Relaxed surfaces of Mo2MnB2 (P4/mbm)

Miller indices refer to the conventional cell with roughly a = 5.8 Å, c = 3.2 Å. A slab's termination, or an adsorbate's site, needn't be the most stable one. Unless it was free, the lattice is the bulk crystal's, which may come from another functional.

A (001) slab (24 B, 12 Mn and 24 Mo atoms), relaxed in RPBE with the first 28 atoms held:
60
Lattice="8.2236 0 0 0 8.2583 0 0 0 22.5376" pbc="T T F"
Mo 6.168 0.591 6.181
Mo 0.594 2.065 6.178
Mo 3.517 2.065 6.178
Mo 6.168 3.538 6.181
Mo 2.056 4.72 6.181
Mo 4.706 6.194 6.178
Mo 7.629 6.194 6.178
Mo 2.056 7.668 6.181
Mn 0 0 7.551
Mn 4.112 0 7.551
B 2.056 1.133 7.628
B 5.236 2.065 7.627
B 7.1 2.065 7.627
B 2.056 2.997 7.628
Mn 0 4.129 7.551
Mn 4.112 4.129 7.551
B 6.168 5.262 7.628
B 1.124 6.194 7.627
B 2.988 6.194 7.627
B 6.168 7.126 7.628
Mo 6.168 0.599 9.223
Mo 0.596 2.065 9.223
Mo 3.516 2.065 9.223
Mo 6.168 3.53 9.223
Mo 2.056 4.728 9.223
Mo 4.708 6.194 9.223
Mo 7.628 6.194 9.223
Mo 2.056 7.659 9.223
Mn 0 0 10.8
Mn 4.112 0 10.8
B 2.056 1.143 10.813
B 5.251 2.065 10.808
B 7.085 2.065 10.808
B 2.056 2.986 10.813
Mn 0 4.129 10.8
Mn 4.112 4.129 10.8
B 6.168 5.272 10.813
B 1.139 6.194 10.808
B 2.973 6.194 10.808
B 6.168 7.116 10.813
Mo 6.168 0.57 12.419
Mo 0.557 2.065 12.403
Mo 3.554 2.065 12.403
Mo 6.168 3.559 12.419
Mo 2.056 4.699 12.419
Mo 4.669 6.194 12.403
Mo 7.666 6.194 12.403
Mo 2.056 7.688 12.419
B 2.056 1.195 13.861
B 5.297 2.065 13.901
B 7.038 2.065 13.901
B 2.056 2.934 13.861
B 6.168 5.324 13.861
B 1.186 6.194 13.901
B 2.926 6.194 13.901
B 6.168 7.063 13.861
Mn 0 0 14.158
Mn 4.112 0 14.158
Mn 0 4.129 14.158
Mn 4.112 4.129 14.158

A (001) slab (24 B, 12 Mn and 24 Mo atoms), relaxed in RPBE with the first 32 atoms held:
60
Lattice="8.2236 0 0 0 8.2583 0 0 0 22.5376" pbc="T T F"
Mn 0 0 5.872
Mn 4.112 0 5.872
Mn 0 4.129 5.872
Mn 4.112 4.129 5.872
B 5.297 2.065 6.13
B 7.039 2.065 6.13
B 1.185 6.194 6.13
B 2.927 6.194 6.13
B 2.056 1.194 6.169
B 2.056 2.935 6.169
B 6.168 5.324 6.169
B 6.168 7.064 6.169
Mo 6.168 0.572 7.611
Mo 0.56 2.065 7.627
Mo 3.552 2.065 7.627
Mo 6.168 3.558 7.611
Mo 2.056 4.701 7.611
Mo 4.672 6.194 7.627
Mo 7.663 6.194 7.627
Mo 2.056 7.687 7.611
Mn 0 0 9.223
Mn 4.112 0 9.223
B 2.056 1.132 9.223
B 5.235 2.065 9.223
B 7.101 2.065 9.223
B 2.056 2.997 9.223
Mn 0 4.129 9.223
Mn 4.112 4.129 9.223
B 6.168 5.261 9.223
B 1.123 6.194 9.223
B 2.989 6.194 9.223
B 6.168 7.126 9.223
Mo 6.168 0.593 10.803
Mo 0.592 2.065 10.809
Mo 3.52 2.065 10.809
Mo 6.168 3.536 10.803
Mo 2.056 4.722 10.803
Mo 4.704 6.194 10.809
Mo 7.631 6.194 10.809
Mo 2.056 7.666 10.803
B 2.056 1.133 12.404
B 5.237 2.065 12.403
B 7.098 2.065 12.403
B 2.056 2.996 12.404
B 6.168 5.262 12.404
B 1.125 6.194 12.403
B 2.986 6.194 12.403
B 6.168 7.125 12.404
Mn 0 0 12.483
Mn 4.112 0 12.483
Mn 0 4.129 12.483
Mn 4.112 4.129 12.483
Mo 6.168 0.59 13.85
Mo 6.168 3.539 13.85
Mo 2.056 4.719 13.85
Mo 2.056 7.668 13.85
Mo 0.594 2.065 13.854
Mo 3.518 2.065 13.854
Mo 4.705 6.194 13.854
Mo 7.63 6.194 13.854

A (001) slab with Cl added as an adsorbate (24 B, 1 Cl, 12 Mn and 24 Mo atoms, net moment 0.8 μB), relaxed in RPBE with the first 32 atoms held:
61
Lattice="8.2236 0 0 0 8.2583 0 0 0 22.5376" pbc="T T F"
Mn 0 0 5.872
Mn 4.112 0 5.872
Mn 0 4.129 5.872
Mn 4.112 4.129 5.872
B 5.297 2.065 6.13
B 7.039 2.065 6.13
B 1.185 6.194 6.13
B 2.927 6.194 6.13
B 2.056 1.194 6.169
B 2.056 2.935 6.169
B 6.168 5.324 6.169
B 6.168 7.064 6.169
Mo 6.168 0.572 7.611
Mo 0.56 2.065 7.627
Mo 3.552 2.065 7.627
Mo 6.168 3.558 7.611
Mo 2.056 4.701 7.611
Mo 4.672 6.194 7.627
Mo 7.663 6.194 7.627
Mo 2.056 7.687 7.611
Mn 0 0 9.223
Mn 4.112 0 9.223
B 2.056 1.132 9.223
B 5.235 2.065 9.223
B 7.101 2.065 9.223
B 2.056 2.997 9.223
Mn 0 4.129 9.223
Mn 4.112 4.129 9.223
B 6.168 5.261 9.223
B 1.123 6.194 9.223
B 2.989 6.194 9.223
B 6.168 7.126 9.223
Mo 6.162 0.594 10.804
Mo 0.6 2.065 10.805
Mo 3.523 2.065 10.812
Mo 6.162 3.535 10.804
Mo 2.058 4.723 10.807
Mo 4.705 6.194 10.804
Mo 7.629 6.194 10.814
Mo 2.058 7.665 10.807
Mn 8.22 0.012 12.449
B 2.073 1.132 12.413
B 5.255 2.065 12.394
B 7.116 2.065 12.391
B 2.073 2.997 12.413
Mn 8.22 4.117 12.449
B 6.144 5.265 12.401
B 1.111 6.194 12.424
B 2.967 6.194 12.401
B 6.144 7.123 12.401
Mn 4.106 4.139 12.498
Mn 4.106 8.249 12.498
Mo 6.201 0.601 13.844
Mo 0.618 2.065 13.85
Mo 3.568 2.065 13.848
Mo 6.201 3.528 13.844
Mo 7.572 6.194 13.837
Mo 2.033 4.719 13.883
Mo 4.672 6.194 13.899
Mo 2.033 7.668 13.883
Cl 2.966 6.194 15.809

A (001) slab with Cl added as an adsorbate (24 B, 1 Cl, 12 Mn and 24 Mo atoms), relaxed in RPBE with the first 32 atoms held:
61
Lattice="8.2236 0 0 0 8.2583 0 0 0 22.5376" pbc="T T F"
Mn 0 0 5.872
Mn 4.112 0 5.872
Mn 0 4.129 5.872
Mn 4.112 4.129 5.872
B 5.297 2.065 6.13
B 7.039 2.065 6.13
B 1.185 6.194 6.13
B 2.927 6.194 6.13
B 2.056 1.194 6.169
B 2.056 2.935 6.169
B 6.168 5.324 6.169
B 6.168 7.064 6.169
Mo 6.168 0.572 7.611
Mo 0.56 2.065 7.627
Mo 3.552 2.065 7.627
Mo 6.168 3.558 7.611
Mo 2.056 4.701 7.611
Mo 4.672 6.194 7.627
Mo 7.663 6.194 7.627
Mo 2.056 7.687 7.611
Mn 0 0 9.223
Mn 4.112 0 9.223
B 2.056 1.132 9.223
B 5.235 2.065 9.223
B 7.101 2.065 9.223
B 2.056 2.997 9.223
Mn 0 4.129 9.223
Mn 4.112 4.129 9.223
B 6.168 5.261 9.223
B 1.123 6.194 9.223
B 2.989 6.194 9.223
B 6.168 7.126 9.223
Mo 6.168 0.593 10.807
Mo 0.591 2.065 10.816
Mo 3.521 2.065 10.816
Mo 6.168 3.536 10.807
Mo 2.056 4.722 10.797
Mo 4.704 6.194 10.803
Mo 7.632 6.194 10.803
Mo 2.056 7.666 10.797
B 2.056 1.131 12.398
B 5.244 2.065 12.412
B 7.092 2.065 12.412
B 2.056 2.999 12.398
B 6.168 5.27 12.4
B 1.128 6.194 12.406
B 2.984 6.194 12.406
B 6.168 7.117 12.4
Mn 0.011 4.15 12.493
Mn 4.101 4.15 12.493
Mn 0.011 8.237 12.493
Mn 4.101 8.237 12.493
Mo 6.167 0.593 13.838
Mo 0.605 2.065 13.848
Mo 3.507 2.065 13.847
Mo 6.167 3.537 13.838
Mo 2.056 4.718 13.848
Mo 2.056 7.669 13.848
Mo 4.729 6.194 13.904
Mo 7.607 6.194 13.904
Cl 6.167 6.194 15.963
